Relaxed crystal structures

Ag2S2O7 (P-1), relaxed in r2SCAN+rVV10:
{"group": "P-1", "cell": {"a": 6.805, "b": 6.708, "c": 6.866, "alpha": 89.06, "beta": 61.19, "gamma": 86.35}, "sites": [["Ag", "2i", 0.1883, 0.373, 0.3094], ["Ag", "2i", 0.1963, 0.8689, 0.9603], ["S", "2i", 0.2952, 0.3786, 0.7833], ["S", "2i", 0.2967, 0.8801, 0.3926], ["O", "2i", 0.1408, 0.9251, 0.6238], ["O", "2i", 0.163, 0.4418, 0.6775], ["O", "2i", 0.1838, 0.2428, 0.9691], ["O", "2i", 0.2187, 0.7422, 0.2867], ["O", "2i", 0.3963, 0.5373, 0.838], ["O", "2i", 0.3973, 0.0516, 0.2567], ["O", "2i", 0.4988, 0.2441, 0.5843]]}
